Relaxed surfaces of AcIr2Ga2 (P4/nmm)

Miller indices refer to the conventional cell with roughly a = 4.4 Å, c = 10.4 Å. A slab's termination, or an adsorbate's site, needn't be the most stable one. Unless it was free, the lattice is the bulk crystal's, which may come from another functional.

A (001) slab (8 Ac, 16 Ga and 16 Ir atoms), relaxed in r2SCAN with the first 22 atoms held:
40
Lattice="4.3631 0 0 0 8.7263 0 0 0 36.4773" pbc="T T F"
Ac 3.272 1.091 12.894
Ac 3.272 5.454 12.894
Ir 1.091 3.272 14.232
Ir 1.091 7.635 14.232
Ga 1.091 1.091 15.566
Ga 3.272 3.272 15.566
Ga 1.091 5.454 15.566
Ga 3.272 7.635 15.566
Ir 3.272 1.091 16.901
Ir 3.272 5.454 16.901
Ac 1.091 3.272 18.239
Ac 1.091 7.635 18.239
Ga 3.272 1.091 19.489
Ga 3.272 5.454 19.489
Ir 1.091 1.091 20.736
Ir 3.272 3.272 20.736
Ir 1.091 5.454 20.736
Ir 3.272 7.635 20.736
Ga 1.091 3.272 21.983
Ga 1.091 7.635 21.983
Ac 3.272 1.091 23.233
Ac 3.272 5.454 23.233
Ac 1.091 3.272 8.221
Ga 3.272 0.955 9.153
Ga 3.272 5.589 9.153
Ir 3.272 3.272 10.331
Ir 1.091 1.115 10.385
Ir 1.091 5.43 10.385
Ir 3.272 7.635 10.465
Ga 1.091 7.635 11.634
Ga 1.091 3.272 11.663
Ir 1.091 7.635 24.495
Ir 1.091 3.272 24.62
Ga 3.272 7.635 25.744
Ga 1.091 1.122 25.902
Ga 1.091 5.422 25.902
Ga 3.272 3.272 26.072
Ir 3.272 0.931 27.132
Ir 3.272 5.614 27.132
Ac 1.091 7.635 28.281

A (112) slab (8 Ac, 16 Ga and 16 Ir atoms), relaxed in r2SCAN:
40
Lattice="6.1704 0 0 0 12.04 0 0 0 25.1187" pbc="T T F"
Ga 0 10.413 8.022
Ir 0 4.869 8.258
Ac 3.085 5.928 8.521
Ac 3.085 11.81 8.55
Ga 1.388 2.833 8.566
Ga 4.782 2.833 8.566
Ir 1.799 8.881 8.822
Ir 4.371 8.881 8.822
Ir 0 0.766 8.961
Ga 0 7.196 9.241
Ir 3.085 3.255 10.392
Ga 3.085 9.394 10.868
Ga 1.439 1.329 11.05
Ga 4.731 1.329 11.05
Ac 0 4.491 11.165
Ir 1.563 7.356 11.278
Ir 4.608 7.356 11.278
Ac 0 10.325 11.352
Ga 3.085 5.422 11.859
Ir 3.085 11.637 11.953
Ir 0 1.375 13.166
Ga 0 7.59 13.26
Ac 3.085 2.687 13.767
Ir 1.522 5.656 13.841
Ir 4.648 5.656 13.841
Ac 3.085 8.521 13.953
Ga 1.646 11.683 14.069
Ga 4.524 11.683 14.069
Ga 0 3.618 14.251
Ir 0 9.757 14.727
Ga 3.085 5.816 15.878
Ir 3.085 0.206 16.158
Ir 1.286 4.131 16.297
Ir 4.884 4.131 16.297
Ac 0 1.202 16.569
Ac 0 7.084 16.597
Ga 1.697 10.179 16.553
Ga 4.474 10.179 16.553
Ir 3.085 8.143 16.86
Ga 3.085 2.599 17.097

A (103) slab (8 Ac, 16 Ga and 16 Ir atoms), relaxed in r2SCAN:
40
Lattice="4.3631 0 0 0 16.6799 0 0 0 25.2653" pbc="T T F"
Ga 3.272 2.243 8.104
Ga 1.091 8.222 8.169
Ir 1.091 10.656 8.152
Ir 3.272 16.451 8.425
Ac 1.091 14.018 8.562
Ac 3.272 5.605 8.657
Ga 3.272 11.522 8.793
Ir 1.091 3.117 9.026
Ir 3.272 8.916 9.165
Ga 1.091 0.6 9.338
Ir 1.091 7.165 10.481
Ga 3.272 15.629 10.718
Ir 3.272 13.108 10.884
Ga 1.091 4.71 10.97
Ac 1.091 10.531 11.095
Ac 3.272 2.255 11.482
Ga 3.272 8.032 11.467
Ir 1.091 16.42 11.782
Ir 3.272 5.525 11.9
Ga 1.091 13.886 11.992
Ga 3.272 12.187 13.274
Ir 1.091 3.867 13.365
Ir 3.272 9.652 13.484
Ga 1.091 1.361 13.798
Ac 1.091 7.137 13.784
Ac 3.272 15.542 14.171
Ga 3.272 4.682 14.296
Ir 1.091 12.964 14.382
Ga 1.091 10.443 14.547
Ir 3.272 2.227 14.784
Ga 3.272 8.793 15.928
Ir 1.091 0.476 16.1
Ir 3.272 6.275 16.239
Ga 1.091 14.551 16.472
Ac 1.091 3.787 16.609
Ac 3.272 12.054 16.703
Ir 1.091 9.622 16.841
Ga 3.272 1.17 17.097
Ir 3.272 15.416 17.113
Ga 1.091 7.149 17.161

A (101) slab (6 Ac, 12 Ga and 12 Ir atoms), relaxed in r2SCAN:
30
Lattice="4.3631 0 0 0 11.2216 0 0 0 27.7913" pbc="T T F"
Ac 3.272 6.19 8.133
Ga 3.272 2.715 8.958
Ir 1.091 8.21 9.136
Ga 3.272 9.497 9.112
Ir 1.091 3.922 9.395
Ir 3.272 0.548 10.33
Ga 1.091 6.174 10.5
Ga 1.091 1.758 10.762
Ir 3.272 7.373 10.947
Ac 1.091 9.747 11.759
Ac 3.272 4.213 11.937
Ga 3.272 0.925 12.839
Ir 1.091 6.567 12.952
Ir 1.091 2.138 13.379
Ga 3.272 7.764 13.415
Ga 1.091 4.5 14.377
Ir 3.272 10.127 14.412
Ir 3.272 5.698 14.839
Ga 1.091 0.117 14.953
Ac 1.091 8.051 15.855
Ac 3.272 2.517 16.033
Ir 1.091 4.892 16.844
Ga 3.272 10.506 17.029
Ga 3.272 6.09 17.291
Ir 1.091 0.495 17.461
Ir 3.272 8.343 18.397
Ga 1.091 2.767 18.679
Ir 3.272 4.054 18.656
Ga 1.091 9.549 18.833
Ac 1.091 6.075 19.658

A (100) slab (6 Ac, 12 Ga and 12 Ir atoms), relaxed in r2SCAN:
30
Lattice="4.3631 0 0 0 10.3386 0 0 0 26.7079" pbc="T T F"
Ga 1.091 1.23 7.703
Ga 3.272 4.96 7.894
Ir 1.091 3.744 8.036
Ac 1.091 8.074 7.96
Ir 3.272 0.08 8.148
Ir 3.272 6.53 9.92
Ac 3.272 2.474 10.031
Ga 1.091 5.158 10.066
Ga 3.272 9.052 10.162
Ir 1.091 10.316 10.154
Ga 3.272 5.184 12.145
Ac 1.091 7.781 12.244
Ir 3.272 0.016 12.291
Ga 1.091 1.307 12.3
Ir 1.091 3.883 12.316
Ir 3.272 6.456 14.392
Ga 3.272 9.032 14.408
Ir 1.091 10.322 14.417
Ac 3.272 2.557 14.464
Ga 1.091 5.155 14.563
Ga 1.091 1.287 16.546
Ir 3.272 0.022 16.553
Ga 3.272 5.18 16.641
Ac 1.091 7.865 16.677
Ir 1.091 3.809 16.788
Ir 1.091 10.258 18.56
Ac 3.272 2.264 18.747
Ir 3.272 6.594 18.672
Ga 1.091 5.379 18.814
Ga 3.272 9.109 19.005

A (212) slab (12 Ac, 24 Ga and 24 Ir atoms), relaxed in r2SCAN:
60
Lattice="9.7563 0 0 1.9513 11.0507 0 0 0 26.7236" pbc="T T F"
Ir 1.428 5.353 8.288
Ga 9.246 6.876 8.458
Ac 7.384 9.911 8.57
Ga 1.417 2.863 8.731
Ga 8.241 0.428 8.784
Ir 3.654 1.663 8.771
Ac 4.36 4.539 9.145
Ga 2.342 7.401 9.226
Ir 6.264 1.74 9.46
Ir 10.179 9.022 9.502
Ir 7.249 6.222 9.829
Ac 3.425 10.721 9.976
Ir 9.269 2.175 10.196
Ga 5.318 7.717 10.175
Ga 7.335 3.761 10.505
Ga 4.432 0.876 10.917
Ac 10.283 5.144 11.073
Ga 8.435 8.083 11.122
Ir 2.495 2.536 11.154
Ir 3.388 6.825 11.466
Ir 6.364 9.549 11.606
Ga 11.192 8.443 11.828
Ac 7.387 0.207 12.009
Ir 5.388 2.944 11.997
Ga 0.492 1.76 12.446
Ga 3.455 4.458 12.45
Ac 6.423 5.966 12.838
Ga 4.277 8.808 12.826
Ir 8.238 3.284 12.866
Ir 2.335 10.361 13.289
Ir 9.372 7.58 13.435
Ac 3.334 0.925 13.886
Ir 1.518 3.607 13.857
Ga 7.431 9.134 13.897
Ga 6.301 2.432 14.274
Ga 9.265 5.131 14.278
Ir 4.369 3.947 14.727
Ac 2.37 6.684 14.715
Ga 10.272 9.498 14.896
Ir 5.344 8.392 15.118
Ir 6.368 0.066 15.258
Ir 7.261 4.355 15.57
Ga 3.272 9.859 15.602
Ac 9.229 1.747 15.651
Ga 5.324 6.014 15.807
Ga 2.422 3.13 16.219
Ir 10.244 4.716 16.527
Ga 6.389 10.224 16.549
Ac 8.283 7.22 16.748
Ir 2.507 0.669 16.894
Ir 11.285 8.92 17.222
Ir 3.493 5.151 17.263
Ga 9.366 10.54 17.497
Ac 5.396 2.352 17.579
Ga 1.515 6.463 17.94
Ga 8.339 4.028 17.992
Ir 6.102 5.228 17.952
Ac 4.324 8.03 18.153
Ga 0.511 0.015 18.265
Ir 8.328 1.537 18.436

A (213) slab (14 Ac, 28 Ga and 28 Ir atoms), relaxed in r2SCAN:
70
Lattice="9.7563 0 0 -1.9513 11.8808 0 0 0 27.5994" pbc="T T F"
Ga 0.51 3.092 8.114
Ac 6.456 6.932 8.131
Ga 7.205 10.531 8.404
Ir -0.716 8.859 8.46
Ir 8.37 4.546 8.663
Ga 0.311 10.99 9.122
Ir 0.489 0.825 9.229
Ir 1.7 5.04 9.309
Ga -0.34 6.569 9.389
Ac 2.442 8.229 9.52
Ac 3.397 2.357 9.569
Ga 6.236 3.97 9.691
Ir 5.326 9.685 9.81
Ir 4.227 5.48 9.999
Ga 3.59 11.45 9.965
Ga 8.269 0.091 10.674
Ir 7.322 5.996 10.92
Ir 6.316 1.738 10.96
Ga 5.315 7.478 11.098
Ac -0.493 3.307 11.207
Ac -1.492 9.081 11.271
Ir 1.547 10.78 11.311
Ga 1.443 0.507 11.564
Ga 2.416 4.806 11.635
Ir 0.512 6.491 11.762
Ga 4.442 0.992 12.48
Ir 3.363 6.957 12.572
Ir 2.454 2.556 12.737
Ga 1.477 8.605 12.711
Ac 4.445 10.091 12.915
Ac 5.36 4.29 12.954
Ir 7.313 11.786 13.107
Ga 8.306 5.842 13.203
Ga 7.302 1.51 13.329
Ir 6.335 7.425 13.409
Ir -0.481 7.958 14.19
Ga 0.503 1.992 14.27
Ga 7.304 9.54 14.396
Ir 8.297 3.597 14.492
Ac 0.494 11.092 14.646
Ac 1.409 5.291 14.685
Ir 5.351 0.946 14.862
Ga 4.376 6.777 14.889
Ir 2.491 8.425 15.028
Ga 3.363 2.51 15.12
Ir 5.341 8.891 15.838
Ga 6.362 2.994 16.035
Ga 3.438 10.576 15.965
Ir 4.307 4.603 16.289
Ac 7.346 6.302 16.329
Ac 8.298 0.194 16.392
Ga 0.538 7.904 16.502
Ir 1.489 1.764 16.64
Ir -1.468 9.387 16.68
Ga -0.464 3.41 16.926
Ga 2.264 3.933 17.635
Ir 1.627 9.902 17.6
Ir 0.528 5.697 17.79
Ga -0.383 11.412 17.909
Ac 4.408 1.145 18.031
Ac 3.412 7.153 18.079
Ga 6.194 8.813 18.21
Ir 4.154 10.343 18.29
Ir 7.316 2.676 18.37
Ga 5.543 4.392 18.477
Ir 7.24 10.836 18.936
Ir 6.57 6.524 19.139
Ga 8.405 4.851 19.196
Ga 7.295 0.409 19.485
Ac -0.602 8.451 19.468

A (302) slab (16 Ac, 32 Ga and 32 Ir atoms), relaxed in r2SCAN:
80
Lattice="4.3631 0 0 0 32.2201 0 0 0 27.7002" pbc="T T F"
Ga 3.272 4.778 8.134
Ac 3.272 29.266 8.118
Ir 1.091 5.963 8.583
Ga 3.272 0.426 8.76
Ga 1.091 8.496 8.875
Ir 1.091 31.38 8.9
Ga 3.272 25.902 9.295
Ac 3.272 18.011 9.44
Ir 3.272 9.51 9.603
Ir 1.091 27.144 9.614
Ir 3.272 2.795 9.755
Ac 1.091 11.903 10.05
Ga 3.272 21.454 9.99
Ga 1.091 4.05 10.118
Ir 1.091 20.184 10.209
Ga 1.091 29.505 10.475
Ga 3.272 14.775 10.606
Ac 3.272 6.705 10.754
Ir 3.272 30.748 10.793
Ir 1.091 15.971 10.879
Ir 3.272 23.876 10.874
Ga 1.091 25.128 11.187
Ac 1.091 0.987 11.36
Ir 1.091 9.093 11.527
Ga 1.091 18.305 11.79
Ga 3.272 10.341 11.891
Ir 3.272 19.572 12.075
Ac 3.272 27.719 12.103
Ga 3.272 3.509 12.19
Ir 3.272 12.848 12.321
Ir 1.091 4.752 12.631
Ac 1.091 22.045 12.569
Ga 1.091 14.077 12.778
Ir 1.091 30.183 12.862
Ga 1.091 7.224 13.229
Ga 3.272 31.421 13.201
Ga 3.272 24.573 13.313
Ir 3.272 8.467 13.54
Ac 3.272 16.554 13.477
Ir 1.091 25.842 13.731
Ir 3.272 1.652 13.97
Ac 1.091 10.939 14.223
Ir 1.091 19.027 14.16
Ga 1.091 2.921 14.388
Ga 3.272 20.269 14.471
Ga 1.091 28.292 14.499
Ir 3.272 29.53 14.838
Ga 3.272 13.416 14.923
Ac 3.272 5.448 15.131
Ir 3.272 22.741 15.07
Ir 1.091 14.645 15.38
Ga 1.091 23.985 15.511
Ir 1.091 7.921 15.625
Ac 1.091 31.995 15.598
Ga 1.091 17.153 15.81
Ga 3.272 9.188 15.91
Ir 3.272 18.4 16.173
Ac 3.272 26.507 16.34
Ga 3.272 2.366 16.513
Ir 1.091 3.617 16.826
Ir 3.272 11.522 16.822
Ac 1.091 20.788 16.946
Ir 1.091 28.965 16.907
Ga 1.091 12.718 17.095
Ga 3.272 30.209 17.225
Ir 3.272 7.309 17.492
Ga 3.272 23.443 17.582
Ga 1.091 6.039 17.71
Ac 3.272 15.591 17.65
Ir 1.091 24.699 17.946
Ir 3.272 0.349 18.086
Ir 1.091 17.984 18.097
Ac 1.091 9.482 18.26
Ga 1.091 1.591 18.405
Ga 3.272 18.998 18.826
Ir 3.272 28.333 18.8
Ga 1.091 27.067 18.94
Ir 3.272 21.53 19.118
Ga 1.091 22.716 19.566
Ac 1.091 30.447 19.582
